Relaxed structures from a DFT study of Rh on Ta's site at the 1/2⟨111⟩ edge dislocation in Ta (Im-3m)

They can include metastable forms and reference structures, such as a clean host or a free molecule. Learned potentials proposed many of the starting structures, and made any amorphous part.

The defect in the dipole's cell (RhTa413), relaxed in PBEsol with the first 233 atoms held:
414
Lattice="32.7401 0 0 0.522 27.8847 -2.6796 0 0 8.0389" pbc="T T T"
Ta 11.855 17.828 -1.352
Ta 6.124 22.392 -1.351
Ta 9.01 22.459 -1.354
Ta 11.891 22.471 -1.352
Ta 3.021 26.77 -1.357
Ta 6.016 26.922 -1.368
Ta 8.977 27.024 -1.365
Ta 6.289 17.736 -1.341
Ta 9.064 17.816 -1.35
Ta 11.919 27.045 -1.347
Ta 14.866 26.98 -1.337
Ta 6.184 5.792 -0.051
Ta 9.29 5.956 -0.074
Ta 5.526 10.532 -0.064
Ta 8.22 10.731 -0.057
Ta 0.45 1.016 0.001
Ta 18.372 1.148 -0.014
Ta 3.452 1.175 -0.011
Ta 6.456 1.334 -0.024
Ta 15.372 1.312 -0.002
Ta 9.433 1.44 -0.022
Ta 12.394 1.43 0
Ta 24.4 5.441 -0.013
Ta 27.278 5.415 -0.011
Ta 30.16 5.448 -0.01
Ta 0.31 5.53 -0.017
Ta 21.514 5.519 -0.007
Ta 3.221 5.647 -0.031
Ta 18.609 5.633 0.006
Ta 15.654 5.775 0.022
Ta 32.836 10.195 -0.029
Ta 2.827 10.346 -0.049
Ta 16.301 10.52 0.037
Ta 13.612 10.721 0.035
Ta 10.917 10.816 -0.008
Ta 5.425 15.317 -0.012
Ta 8.166 15.443 -0.017
Ta 13.68 15.44 -0.005
Ta 10.923 15.487 -0.01
Ta 5.278 20.05 0.007
Ta 8.097 20.133 -0.005
Ta 13.757 20.134 -0.019
Ta 10.927 20.164 -0.012
Ta 5.075 24.625 -0.025
Ta 8.014 24.724 -0.022
Ta 13.852 24.733 -0.004
Ta 10.933 24.766 -0.014
Ta 12.561 5.95 0.053
Ta 7.46 8.271 1.176
Ta 10.058 8.4 1.231
Ta 26.304 3.124 1.326
Ta 29.222 3.143 1.336
Ta 23.382 3.18 1.318
Ta 32.152 3.226 1.341
Ta 20.44 3.291 1.316
Ta 2.375 3.358 1.334
Ta 17.459 3.445 1.331
Ta 5.379 3.523 1.317
Ta 14.437 3.62 1.349
Ta 8.407 3.675 1.308
Ta 11.422 3.705 1.332
Ta 26.337 7.727 1.329
Ta 29.168 7.74 1.324
Ta 23.509 7.775 1.338
Ta 31.992 7.807 1.313
Ta 2.052 7.918 1.29
Ta 4.8 8.064 1.252
Ta 4.556 12.866 1.307
Ta 7.261 13.045 1.297
Ta 10 13.134 1.318
Ta 7.211 17.77 1.335
Ta 9.994 17.827 1.328
Ta 12.784 17.816 1.326
Ta 4.193 22.325 1.336
Ta 7.087 22.419 1.327
Ta 9.971 22.469 1.326
Ta 12.85 22.462 1.329
Ta 4.022 26.824 1.318
Ta 15.854 26.941 1.343
Ta 7.006 26.964 1.311
Ta 9.959 27.041 1.319
Ta 12.899 27.032 1.338
Ta 20.7 7.869 1.353
Ta 17.931 8 1.388
Ta 15.235 8.176 1.435
Ta 15.479 12.982 1.357
Ta 12.756 13.113 1.352
Ta 4.455 17.65 1.35
Ta 12.629 8.385 1.503
Ta 4.202 5.692 2.644
Ta 7.202 5.856 2.614
Ta 10.363 5.958 2.646
Ta 1.011 10.242 2.645
Ta 3.728 10.404 2.624
Ta 6.424 10.602 2.617
Ta 9.121 10.777 2.63
Ta 1.449 1.067 2.677
Ta 4.454 1.229 2.664
Ta 16.371 1.258 2.674
Ta 7.45 1.376 2.654
Ta 13.385 1.398 2.68
Ta 10.42 1.453 2.664
Ta 25.359 5.426 2.667
Ta 28.238 5.42 2.67
Ta 22.477 5.488 2.669
Ta 31.122 5.47 2.668
Ta 1.277 5.566 2.659
Ta 19.581 5.592 2.681
Ta 16.645 5.724 2.694
Ta 13.601 5.907 2.734
Ta 17.199 10.456 2.713
Ta 14.51 10.66 2.716
Ta 11.815 10.803 2.696
Ta 3.613 15.205 2.676
Ta 6.336 15.366 2.664
Ta 14.595 15.405 2.675
Ta 9.084 15.467 2.664
Ta 11.843 15.481 2.672
Ta 6.216 20.083 2.682
Ta 9.04 20.15 2.671
Ta 11.871 20.161 2.666
Ta 3.096 24.533 2.661
Ta 6.058 24.664 2.655
Ta 8.988 24.746 2.66
Ta 14.828 24.707 2.678
Ta 11.906 24.763 2.67
Ta 8.321 8.349 3.827
Ta 5.696 8.124 3.917
Ta 27.276 3.122 4.009
Ta 21.424 3.248 3.995
Ta 24.357 3.154 4
Ta 30.196 3.165 4.017
Ta 0.395 3.265 4.02
Ta 3.371 3.411 4.008
Ta 18.457 3.39 4.005
Ta 6.389 3.582 3.99
Ta 15.448 3.561 4.022
Ta 9.412 3.696 3.997
Ta 12.428 3.689 4.02
Ta 27.281 7.724 4.008
Ta 0.189 7.84 3.988
Ta 21.633 7.833 4.026
Ta 24.45 7.754 4.015
Ta 30.111 7.757 4.001
Ta 2.975 7.963 3.957
Ta 10.906 8.393 4.021
Ta 2.755 12.745 3.994
Ta 5.456 12.93 3.983
Ta 8.17 13.087 3.979
Ta 10.92 13.139 4.009
Ta 13.668 13.081 4.038
Ta 5.37 17.695 4.024
Ta 8.136 17.797 4.011
Ta 10.925 17.831 4.008
Ta 13.711 17.797 4.004
Ta 5.159 22.36 4.012
Ta 8.049 22.442 4.005
Ta 13.809 22.446 4.009
Ta 10.931 22.473 4.006
Ta 2.019 26.716 4.007
Ta 5.021 26.875 3.994
Ta 16.845 26.896 4.022
Ta 7.993 26.998 3.992
Ta 10.939 27.048 4.005
Ta 13.882 27.01 4.021
Ta 18.849 7.953 4.055
Ta 16.126 8.109 4.093
Ta 13.497 8.335 4.184
Ta 17.372 1.202 5.349
Ta 5.456 1.284 5.339
Ta 8.444 1.413 5.335
Ta 26.318 5.417 5.347
Ta 29.198 5.43 5.35
Ta 23.439 5.462 5.347
Ta 32.085 5.498 5.346
Ta 2.246 5.605 5.333
Ta 5.189 5.74 5.317
Ta 8.249 5.922 5.276
Ta 1.921 10.292 5.318
Ta 4.627 10.466 5.299
Ta 7.32 10.672 5.3
Ta 10.018 10.806 5.327
Ta 7.25 15.409 5.342
Ta 10.004 15.482 5.346
Ta 12.814 20.15 5.343
Ta 9.983 20.16 5.349
Ta 4.088 24.581 5.337
Ta 7.038 24.697 5.336
Ta 9.961 24.76 5.342
Ta 32.195 0.968 5.363
Ta 2.45 1.121 5.352
Ta 11.407 1.449 5.353
Ta 14.378 1.357 5.36
Ta 20.549 5.554 5.356
Ta 17.63 5.677 5.368
Ta 14.644 5.837 5.394
Ta 11.507 5.959 5.377
Ta 18.097 10.394 5.388
Ta 15.404 10.589 5.397
Ta 12.712 10.77 5.39
Ta 4.518 15.263 5.351
Ta 12.762 15.465 5.354
Ta 4.345 20.013 5.374
Ta 7.156 20.11 5.358
Ta 12.879 24.753 5.352
Ta 9.189 8.391 6.52
Ta 3.892 8.011 6.624
Ta 6.586 8.191 6.572
Ta 25.331 3.135 6.682
Ta 28.249 3.129 6.692
Ta 22.405 3.211 6.675
Ta 31.172 3.193 6.699
Ta 1.382 3.31 6.697
Ta 19.451 3.338 6.679
Ta 4.373 3.466 6.682
Ta 16.456 3.501 6.696
Ta 7.401 3.637 6.664
Ta 10.419 3.708 6.684
Ta 13.432 3.663 6.708
Ta 25.393 7.737 6.691
Ta 28.225 7.728 6.686
Ta 22.569 7.802 6.701
Ta 31.052 7.78 6.677
Ta 1.123 7.877 6.66
Ta 19.771 7.909 6.722
Ta 3.656 12.804 6.67
Ta 6.357 12.991 6.659
Ta 14.575 13.037 6.719
Ta 9.083 13.117 6.666
Ta 11.839 13.132 6.7
Ta 17.023 8.051 6.76
Ta 14.357 8.252 6.83
Ta 11.758 8.401 6.805
Ta 25.491 17.119 -1.375
Ta 22.803 17.303 -1.392
Ta 20.111 17.496 -1.387
Ta 17.393 17.652 -1.371
Ta 14.636 17.77 -1.358
Ta 26.694 21.902 -1.392
Ta 23.585 22.028 -1.373
Ta 20.585 22.205 -1.361
Ta 17.661 22.334 -1.355
Ta 14.77 22.426 -1.35
Ta 26.798 26.423 -1.353
Ta 23.837 26.514 -1.364
Ta 20.847 26.679 -1.354
Ta 28.183 17.094 -1.34
Ta 30.878 17.234 -1.309
Ta 0.831 17.431 -1.308
Ta 3.542 17.599 -1.324
Ta 29.979 21.97 -1.297
Ta 33.029 22.152 -1.328
Ta 3.226 22.285 -1.34
Ta 29.762 26.475 -1.339
Ta 32.754 26.61 -1.346
Ta 17.845 26.845 -1.339
Ta 24.71 19.521 -0.129
Ta 22.091 19.769 -0.074
Ta 27.267 0.835 -0.007
Ta 24.33 0.869 -0.023
Ta 30.214 0.891 0.003
Ta 21.37 0.986 -0.027
Ta 24.498 10.092 -0.008
Ta 27.283 10.059 -0.012
Ta 30.07 10.096 -0.016
Ta 21.732 10.193 0.005
Ta 19 10.337 0.022
Ta 24.543 14.808 -0.035
Ta 27.292 14.755 -0.013
Ta 30.034 14.813 0.013
Ta 21.821 14.964 -0.035
Ta 32.744 14.971 0.013
Ta 2.708 15.148 0
Ta 19.127 15.148 -0.021
Ta 16.419 15.313 -0.01
Ta 27.285 19.494 -0.013
Ta 2.49 19.927 0.032
Ta 19.36 19.936 -0.049
Ta 16.575 20.054 -0.028
Ta 25.783 24.164 -0.012
Ta 28.807 24.184 -0.006
Ta 22.768 24.312 -0.017
Ta 31.835 24.316 -0.002
Ta 2.103 24.483 -0.015
Ta 19.762 24.494 -0.004
Ta 16.788 24.639 0.003
Ta 32.502 19.774 0.065
Ta 29.864 19.561 0.153
Ta 26.364 12.412 1.324
Ta 29.123 12.429 1.331
Ta 23.611 12.483 1.322
Ta 31.868 12.532 1.331
Ta 20.884 12.627 1.334
Ta 1.851 12.689 1.319
Ta 18.179 12.798 1.347
Ta 26.373 17.099 1.312
Ta 23.671 17.203 1.279
Ta 21.006 17.441 1.297
Ta 18.298 17.601 1.303
Ta 15.556 17.735 1.317
Ta 24.629 21.935 1.281
Ta 27.954 21.937 1.328
Ta 21.565 22.149 1.309
Ta 1.274 22.199 1.347
Ta 18.625 22.296 1.32
Ta 15.731 22.399 1.327
Ta 27.783 26.419 1.338
Ta 24.831 26.468 1.318
Ta 30.758 26.515 1.34
Ta 21.85 26.617 1.324
Ta 1.02 26.664 1.33
Ta 18.845 26.79 1.337
Ta 29.059 17.144 1.359
Ta 31.769 17.31 1.378
Ta 1.729 17.492 1.368
Ta 31.04 22.047 1.368
Ta 25.453 14.779 2.649
Ta 22.729 14.909 2.646
Rh 25.531 19.365 2.552
Ta 23.002 19.705 2.574
Ta 20.278 19.892 2.618
Ta 17.508 20.018 2.646
Ta 23.797 24.229 2.649
Ta 25.31 0.847 2.661
Ta 28.247 0.842 2.678
Ta 22.361 0.939 2.653
Ta 31.201 0.925 2.684
Ta 19.375 1.092 2.661
Ta 25.423 10.074 2.669
Ta 28.212 10.065 2.667
Ta 30.995 10.124 2.66
Ta 22.65 10.154 2.679
Ta 19.906 10.286 2.695
Ta 28.203 14.765 2.671
Ta 30.939 14.861 2.694
Ta 0.904 15.033 2.686
Ta 20.027 15.093 2.655
Ta 17.323 15.261 2.667
Ta 0.644 19.83 2.733
Ta 3.407 19.971 2.703
Ta 14.7 20.112 2.658
Ta 26.789 24.141 2.677
Ta 29.811 24.216 2.686
Ta 20.764 24.432 2.672
Ta 32.839 24.374 2.674
Ta 17.774 24.595 2.683
Ta 28.028 19.51 2.755
Ta 30.69 19.65 2.798
Ta 25.646 21.865 3.917
Ta 27.284 12.406 4.005
Ta 24.527 12.455 4.003
Ta 30.041 12.454 4.011
Ta 21.791 12.578 4.006
Ta 32.78 12.58 4.007
Ta 19.081 12.742 4.022
Ta 16.38 12.921 4.033
Ta 27.305 17.066 4.001
Ta 24.601 17.181 3.961
Ta 29.98 17.184 4.038
Ta 21.917 17.379 3.963
Ta 2.636 17.547 4.041
Ta 19.207 17.555 3.978
Ta 16.477 17.696 3.993
Ta 28.956 21.927 4.045
Ta 22.57 22.098 3.978
Ta 32.044 22.103 4.041
Ta 2.254 22.242 4.024
Ta 19.596 22.253 3.999
Ta 16.696 22.368 4.006
Ta 25.817 26.439 3.999
Ta 28.768 26.441 4.022
Ta 22.852 26.557 3.999
Ta 31.75 26.556 4.019
Ta 19.846 26.733 4.011
Ta 32.672 17.367 4.054
Ta 23.84 19.646 5.214
Ta 26.289 0.835 5.345
Ta 23.347 0.898 5.335
Ta 20.374 1.035 5.337
Ta 26.351 10.062 5.348
Ta 29.142 10.076 5.345
Ta 31.917 10.157 5.336
Ta 26.367 14.758 5.34
Ta 23.633 14.86 5.323
Ta 20.927 15.031 5.329
Ta 18.228 15.207 5.341
Ta 26.418 19.435 5.262
Ta 21.186 19.835 5.278
Ta 18.435 19.98 5.32
Ta 15.637 20.085 5.335
Ta 24.797 24.191 5.333
Ta 1.104 24.427 5.35
Ta 21.769 24.374 5.349
Ta 29.23 0.864 5.36
Ta 23.571 10.119 5.355
Ta 20.817 10.238 5.369
Ta 29.126 14.779 5.366
Ta 31.845 14.91 5.373
Ta 1.806 15.09 5.362
Ta 15.508 15.361 5.353
Ta 31.605 19.708 5.444
Ta 1.567 19.881 5.4
Ta 27.792 24.161 5.351
Ta 30.814 24.253 5.366
Ta 18.766 24.547 5.359
Ta 15.807 24.676 5.361
Ta 28.991 19.512 5.48
Ta 25.445 12.428 6.682
Ta 28.206 12.409 6.687
Ta 22.697 12.527 6.683
Ta 30.957 12.488 6.692
Ta 0.947 12.632 6.683
Ta 19.981 12.685 6.698
Ta 17.279 12.858 6.708

The defect in the dipole's cell (RhTa413), relaxed in PBEsol with the first 234 atoms held:
414
Lattice="32.7401 0 0 0.522 27.8847 -2.6796 0 0 8.0389" pbc="T T T"
Ta 11.855 17.828 -1.352
Ta 14.636 17.769 -1.359
Ta 6.124 22.392 -1.351
Ta 14.77 22.425 -1.352
Ta 9.01 22.459 -1.354
Ta 11.891 22.471 -1.352
Ta 3.021 26.77 -1.357
Ta 6.016 26.922 -1.368
Ta 8.977 27.024 -1.365
Ta 6.289 17.736 -1.341
Ta 9.064 17.816 -1.35
Ta 17.841 26.846 -1.341
Ta 11.919 27.045 -1.347
Ta 14.866 26.98 -1.337
Ta 6.184 5.792 -0.051
Ta 9.29 5.956 -0.074
Ta 5.526 10.532 -0.064
Ta 8.22 10.731 -0.057
Ta 0.45 1.016 0.001
Ta 18.372 1.148 -0.014
Ta 3.452 1.175 -0.011
Ta 6.456 1.334 -0.024
Ta 15.372 1.312 -0.002
Ta 9.433 1.44 -0.022
Ta 12.394 1.43 0
Ta 24.4 5.441 -0.013
Ta 27.278 5.415 -0.011
Ta 30.16 5.448 -0.01
Ta 0.31 5.53 -0.017
Ta 21.514 5.519 -0.007
Ta 3.221 5.647 -0.031
Ta 18.609 5.633 0.006
Ta 15.654 5.775 0.022
Ta 2.827 10.346 -0.049
Ta 18.999 10.337 0.022
Ta 16.301 10.52 0.037
Ta 13.612 10.721 0.035
Ta 10.917 10.816 -0.008
Ta 5.425 15.317 -0.012
Ta 8.166 15.443 -0.017
Ta 13.68 15.44 -0.005
Ta 10.923 15.487 -0.01
Ta 5.278 20.05 0.007
Ta 8.097 20.133 -0.005
Ta 13.757 20.134 -0.019
Ta 10.927 20.164 -0.012
Ta 5.075 24.625 -0.025
Ta 8.014 24.724 -0.022
Ta 13.852 24.733 -0.004
Ta 10.933 24.766 -0.014
Ta 12.561 5.95 0.053
Ta 7.46 8.271 1.176
Ta 10.058 8.4 1.231
Ta 26.304 3.124 1.326
Ta 29.222 3.143 1.336
Ta 23.382 3.18 1.318
Ta 32.152 3.226 1.341
Ta 20.44 3.291 1.316
Ta 2.375 3.358 1.334
Ta 17.459 3.445 1.331
Ta 5.379 3.523 1.317
Ta 14.437 3.62 1.349
Ta 8.407 3.675 1.308
Ta 11.422 3.705 1.332
Ta 26.337 7.727 1.329
Ta 29.168 7.74 1.324
Ta 23.509 7.775 1.338
Ta 31.992 7.807 1.313
Ta 2.052 7.918 1.29
Ta 4.8 8.064 1.252
Ta 4.556 12.866 1.307
Ta 7.261 13.045 1.297
Ta 10 13.134 1.318
Ta 7.211 17.77 1.335
Ta 9.994 17.827 1.328
Ta 12.784 17.816 1.326
Ta 7.087 22.419 1.327
Ta 9.971 22.469 1.326
Ta 12.85 22.462 1.329
Ta 4.022 26.824 1.318
Ta 15.854 26.941 1.343
Ta 7.006 26.964 1.311
Ta 9.959 27.041 1.319
Ta 12.899 27.032 1.338
Ta 20.7 7.869 1.353
Ta 17.931 8 1.388
Ta 15.235 8.176 1.435
Ta 15.479 12.982 1.357
Ta 12.756 13.113 1.352
Ta 12.629 8.385 1.503
Ta 4.202 5.692 2.644
Ta 7.202 5.856 2.614
Ta 10.363 5.958 2.646
Ta 1.011 10.242 2.645
Ta 3.728 10.404 2.624
Ta 6.424 10.602 2.617
Ta 9.121 10.777 2.63
Ta 1.449 1.067 2.677
Ta 19.371 1.094 2.661
Ta 4.454 1.229 2.664
Ta 16.371 1.258 2.674
Ta 7.45 1.376 2.654
Ta 13.385 1.398 2.68
Ta 10.42 1.453 2.664
Ta 25.359 5.426 2.667
Ta 28.238 5.42 2.67
Ta 22.477 5.488 2.669
Ta 31.122 5.47 2.668
Ta 1.277 5.566 2.659
Ta 19.581 5.592 2.681
Ta 16.645 5.724 2.694
Ta 13.601 5.907 2.734
Ta 17.199 10.456 2.713
Ta 14.51 10.66 2.716
Ta 11.815 10.803 2.696
Ta 6.336 15.366 2.664
Ta 14.595 15.405 2.675
Ta 9.084 15.467 2.664
Ta 11.843 15.481 2.672
Ta 6.216 20.083 2.682
Ta 9.04 20.15 2.671
Ta 14.699 20.112 2.657
Ta 11.871 20.161 2.666
Ta 6.058 24.664 2.655
Ta 8.988 24.746 2.66
Ta 14.828 24.707 2.678
Ta 11.906 24.763 2.67
Ta 8.321 8.349 3.827
Ta 5.696 8.124 3.917
Ta 27.276 3.122 4.009
Ta 21.424 3.248 3.995
Ta 24.357 3.154 4
Ta 30.196 3.165 4.017
Ta 0.395 3.265 4.02
Ta 3.371 3.411 4.008
Ta 18.457 3.39 4.005
Ta 6.389 3.582 3.99
Ta 15.448 3.561 4.022
Ta 9.412 3.696 3.997
Ta 12.428 3.689 4.02
Ta 27.281 7.724 4.008
Ta 0.189 7.84 3.988
Ta 21.633 7.833 4.026
Ta 24.45 7.754 4.015
Ta 30.111 7.757 4.001
Ta 2.975 7.963 3.957
Ta 10.906 8.393 4.021
Ta 5.456 12.93 3.983
Ta 16.379 12.921 4.033
Ta 8.17 13.087 3.979
Ta 10.92 13.139 4.009
Ta 13.668 13.081 4.038
Ta 5.37 17.695 4.024
Ta 8.136 17.797 4.011
Ta 10.925 17.831 4.008
Ta 13.711 17.797 4.004
Ta 5.159 22.36 4.012
Ta 8.049 22.442 4.005
Ta 13.809 22.446 4.009
Ta 10.931 22.473 4.006
Ta 5.021 26.875 3.994
Ta 16.845 26.896 4.022
Ta 7.993 26.998 3.992
Ta 10.939 27.048 4.005
Ta 13.882 27.01 4.021
Ta 18.849 7.953 4.055
Ta 16.126 8.109 4.093
Ta 13.497 8.335 4.184
Ta 17.372 1.202 5.349
Ta 5.456 1.284 5.339
Ta 8.444 1.413 5.335
Ta 26.318 5.417 5.347
Ta 29.198 5.43 5.35
Ta 23.439 5.462 5.347
Ta 32.085 5.498 5.346
Ta 2.246 5.605 5.333
Ta 5.189 5.74 5.317
Ta 8.249 5.922 5.276
Ta 1.921 10.292 5.318
Ta 4.627 10.466 5.299
Ta 7.32 10.672 5.3
Ta 10.018 10.806 5.327
Ta 7.25 15.409 5.342
Ta 10.004 15.482 5.346
Ta 12.814 20.15 5.343
Ta 9.983 20.16 5.349
Ta 4.088 24.581 5.337
Ta 7.038 24.697 5.336
Ta 9.961 24.76 5.342
Ta 32.195 0.968 5.363
Ta 2.45 1.121 5.352
Ta 11.407 1.449 5.353
Ta 14.378 1.357 5.36
Ta 20.549 5.554 5.356
Ta 17.63 5.677 5.368
Ta 14.644 5.837 5.394
Ta 11.507 5.959 5.377
Ta 18.097 10.394 5.388
Ta 15.404 10.589 5.397
Ta 12.712 10.77 5.39
Ta 4.518 15.263 5.351
Ta 15.508 15.362 5.352
Ta 12.762 15.465 5.354
Ta 7.156 20.11 5.358
Ta 15.805 24.675 5.359
Ta 12.879 24.753 5.352
Ta 9.189 8.391 6.52
Ta 3.892 8.011 6.624
Ta 6.586 8.191 6.572
Ta 25.331 3.135 6.682
Ta 28.249 3.129 6.692
Ta 22.405 3.211 6.675
Ta 31.172 3.193 6.699
Ta 1.382 3.31 6.697
Ta 19.451 3.338 6.679
Ta 4.373 3.466 6.682
Ta 16.456 3.501 6.696
Ta 7.401 3.637 6.664
Ta 10.419 3.708 6.684
Ta 13.432 3.663 6.708
Ta 25.393 7.737 6.691
Ta 28.225 7.728 6.686
Ta 22.569 7.802 6.701
Ta 31.052 7.78 6.677
Ta 1.123 7.877 6.66
Ta 19.771 7.909 6.722
Ta 3.656 12.804 6.67
Ta 6.357 12.991 6.659
Ta 14.575 13.037 6.719
Ta 9.083 13.117 6.666
Ta 11.839 13.132 6.7
Ta 17.023 8.051 6.76
Ta 14.357 8.252 6.83
Ta 11.758 8.401 6.805
Ta 25.502 17.128 -1.382
Ta 22.816 17.318 -1.392
Ta 20.111 17.501 -1.384
Ta 17.393 17.651 -1.371
Ta 26.661 21.844 -1.405
Ta 23.565 22.048 -1.375
Ta 20.573 22.209 -1.361
Ta 17.661 22.333 -1.355
Ta 26.802 26.419 -1.357
Ta 23.845 26.511 -1.363
Ta 20.845 26.68 -1.352
Ta 28.207 17.077 -1.34
Ta 30.878 17.246 -1.321
Ta 0.831 17.432 -1.311
Ta 3.543 17.6 -1.326
Ta 29.992 21.971 -1.319
Ta 33.035 22.151 -1.329
Ta 3.227 22.284 -1.342
Ta 29.756 26.467 -1.339
Ta 32.75 26.606 -1.347
Ta 24.706 19.571 -0.159
Ta 22.085 19.78 -0.088
Ta 27.268 0.833 -0.01
Ta 24.331 0.868 -0.023
Ta 30.213 0.889 0.002
Ta 21.37 0.985 -0.026
Ta 24.496 10.091 -0.007
Ta 27.281 10.058 -0.012
Ta 30.07 10.097 -0.017
Ta 21.732 10.194 0.005
Ta 32.836 10.198 -0.029
Ta 24.54 14.812 -0.031
Ta 27.286 14.75 -0.009
Ta 30.038 14.813 0.01
Ta 21.828 14.971 -0.03
Ta 32.746 14.971 0.009
Ta 2.707 15.15 -0.002
Ta 19.13 15.15 -0.021
Ta 16.417 15.313 -0.01
Ta 27.275 19.435 -0.004
Ta 2.486 19.928 0.027
Ta 19.358 19.937 -0.047
Ta 16.574 20.054 -0.028
Ta 25.796 24.161 -0.021
Ta 28.799 24.177 -0.008
Ta 22.773 24.317 -0.011
Ta 31.827 24.309 -0.004
Ta 2.104 24.482 -0.017
Ta 19.759 24.495 -0.003
Ta 16.787 24.639 0.003
Ta 29.855 19.563 0.11
Ta 32.497 19.772 0.059
Ta 26.364 12.412 1.325
Ta 29.126 12.426 1.33
Ta 23.609 12.484 1.324
Ta 31.87 12.533 1.329
Ta 20.884 12.63 1.335
Ta 1.852 12.689 1.318
Ta 18.179 12.798 1.346
Ta 26.389 17.081 1.317
Ta 29.08 17.131 1.35
Ta 23.696 17.234 1.296
Ta 21.009 17.436 1.293
Ta 4.453 17.649 1.349
Ta 18.304 17.604 1.305
Ta 15.558 17.736 1.317
Ta 27.841 21.908 1.322
Ta 24.628 21.963 1.302
Ta 1.274 22.199 1.342
Ta 21.57 22.157 1.321
Ta 4.194 22.324 1.334
Ta 18.629 22.295 1.323
Ta 15.732 22.399 1.328
Ta 27.785 26.422 1.331
Ta 24.829 26.473 1.317
Ta 30.758 26.514 1.339
Ta 21.846 26.624 1.323
Ta 1.017 26.664 1.329
Ta 18.842 26.791 1.336
Ta 31.773 17.305 1.37
Ta 1.729 17.492 1.365
Ta 31.018 22.037 1.355
Ta 22.722 14.905 2.646
Ta 25.571 19.458 2.558
Ta 22.982 19.707 2.596
Ta 20.278 19.888 2.624
Ta 17.509 20.018 2.647
Ta 25.311 0.847 2.659
Ta 28.247 0.842 2.676
Ta 22.361 0.94 2.651
Ta 31.202 0.926 2.682
Ta 25.425 10.072 2.67
Ta 28.214 10.063 2.667
Ta 30.995 10.125 2.659
Ta 22.65 10.153 2.68
Ta 19.906 10.285 2.695
Ta 25.455 14.774 2.652
Ta 28.21 14.761 2.675
Ta 30.941 14.861 2.691
Ta 0.903 15.034 2.687
Ta 20.027 15.09 2.656
Ta 3.611 15.207 2.674
Ta 17.325 15.26 2.667
Ta 0.66 19.833 2.727
Ta 3.414 19.972 2.699
Ta 26.79 24.148 2.671
Ta 29.811 24.213 2.672
Ta 23.778 24.253 2.66
Ta 20.758 24.438 2.672
Ta 32.841 24.373 2.669
Ta 3.099 24.534 2.659
Ta 17.772 24.596 2.683
Ta 28.131 19.499 2.759
Ta 30.724 19.641 2.795
Ta 24.526 12.449 4.004
Ta 27.285 12.407 4.006
Ta 30.041 12.457 4.01
Ta 21.79 12.575 4.011
Ta 32.778 12.583 4.007
Ta 2.753 12.748 3.993
Ta 19.079 12.74 4.024
Ta 24.566 17.143 3.972
Ta 27.272 17.085 4.01
Ta 29.96 17.2 4.042
Ta 21.905 17.379 3.979
Ta 2.632 17.549 4.04
Ta 19.206 17.549 3.98
Ta 16.475 17.695 3.992
Ta 25.72 21.875 3.97
Ta 29.003 21.96 4.022
Ta 22.56 22.099 3.99
Ta 32.047 22.103 4.032
Ta 2.253 22.243 4.02
Ta 19.596 22.253 3.997
Ta 16.694 22.367 4.005
Ta 25.82 26.436 3.999
Ta 28.769 26.434 4.02
Ta 22.851 26.563 4
Ta 31.753 26.558 4.016
Ta 2.022 26.718 4.005
Ta 19.845 26.734 4.013
Ta 32.667 17.378 4.053
Ta 23.907 19.648 5.239
Ta 26.291 0.835 5.345
Ta 23.348 0.9 5.333
Ta 20.373 1.038 5.337
Ta 26.353 10.063 5.348
Ta 29.142 10.078 5.345
Ta 31.917 10.159 5.335
Ta 26.369 14.759 5.339
Ta 23.634 14.856 5.329
Ta 20.928 15.035 5.334
Ta 18.228 15.206 5.343
Rh 26.413 19.31 5.294
Ta 21.196 19.843 5.29
Ta 18.44 19.979 5.319
Ta 15.64 20.084 5.334
Ta 24.803 24.179 5.328
Ta 1.104 24.429 5.346
Ta 21.766 24.376 5.348
Ta 29.23 0.861 5.361
Ta 23.572 10.12 5.355
Ta 20.816 10.238 5.37
Ta 29.119 14.786 5.359
Ta 31.843 14.918 5.37
Ta 1.804 15.094 5.361
Ta 31.578 19.72 5.441
Ta 1.558 19.882 5.397
Ta 4.339 20.011 5.372
Ta 27.786 24.133 5.359
Ta 30.814 24.256 5.361
Ta 18.761 24.547 5.36
Ta 28.903 19.541 5.469
Ta 25.444 12.428 6.685
Ta 28.204 12.411 6.687
Ta 22.7 12.531 6.685
Ta 30.956 12.49 6.689
Ta 0.948 12.633 6.681
Ta 19.982 12.686 6.698
Ta 17.28 12.859 6.709
